Relaxed point defects in Li2NbBiO6 (R3)

Each is one defect in a periodic cell, named by the atoms that it adds and removes. Nearby atoms may have rearranged, and its site needn't be the most stable one. Unless it was free, the lattice is the bulk crystal's, which may come from another functional.

One interstitial Cu atom (Bi7CuLi14Nb7O42, net moment 1 μB), relaxed in r2SCAN with the lattice free:
71
Lattice="5.2114 6.0292 4.7556 7.8496 -1.5264 -4.7675 -2.6195 7.5382 -4.7424" pbc="T T T"
O 6.157 7.534 -6.244
O 8.552 8.856 -6.195
O 6.142 4.291 -6.131
O 3.45 6.341 -6.071
Cu 5.221 6.035 -5.399
Nb 5.146 2.907 -4.886
Li 7.788 4.488 -4.807
Nb 2.582 7.634 -4.817
Nb 7.809 7.624 -4.846
O 4.486 4.655 -3.977
O 6.733 6.116 -3.963
O 9.583 4.513 -3.859
O 1.621 6.163 -3.909
O -0.977 7.427 -3.94
O 6.962 8.974 -3.93
O 9.534 10.655 -3.918
O 7.062 0.009 -3.833
O 1.592 2.891 -3.839
O 6.899 2.95 -3.811
O 9.378 7.416 -3.796
O 1.812 9.124 -3.81
O 4.218 10.726 -3.771
O 4.272 1.698 -3.708
O 4.147 7.499 -3.686
Li 5.17 0.028 -3.079
Li 2.598 4.545 -3.131
Li 10.358 9.046 -3.145
Li -0.116 9.078 -3.147
Li 5.162 9.069 -3.077
Li 7.733 4.49 -2.649
Bi -0.051 6.049 -2.64
Bi 7.752 1.545 -2.472
Bi 10.369 6.008 -2.475
Bi 2.536 1.534 -2.441
Bi 5.143 6.049 -2.424
Bi 2.539 10.573 -2.426
Bi 7.757 10.582 -2.336
O 8.567 5.855 -1.485
O 3.25 12.25 -1.496
O 3.644 0.083 -1.433
O 0.762 1.348 -1.446
O 3.253 3.192 -1.439
O 8.493 3.155 -1.382
O 6.201 4.62 -1.403
O 11.406 4.565 -1.416
O 3.356 5.844 -1.421
O 0.583 7.572 -1.358
O 5.87 7.69 -1.409
O 6.011 1.447 -1.342
O 0.925 4.699 -1.346
O 11.16 7.577 -1.322
O 8.901 8.96 -1.328
O 3.464 9.1 -1.326
O 5.784 10.393 -1.309
Li -0.012 3.036 -0.854
Li 5.093 12.159 -0.909
Li 10.356 3.026 -0.799
Li 5.132 3.095 -0.818
Li 2.508 7.507 -0.844
Li 7.715 7.481 -0.802
Nb 2.543 4.53 -0.066
Nb 12.931 4.525 -0.084
Nb 5.132 9.081 -0.089
Nb 7.797 4.539 0.013
O 9.435 4.525 0.842
O 1.577 3.168 0.897
O 4.188 4.4 0.91
O 7.076 6.112 0.88
O 4.103 7.662 0.92
O 4.355 10.507 0.996
Li 5.153 6.061 1.678
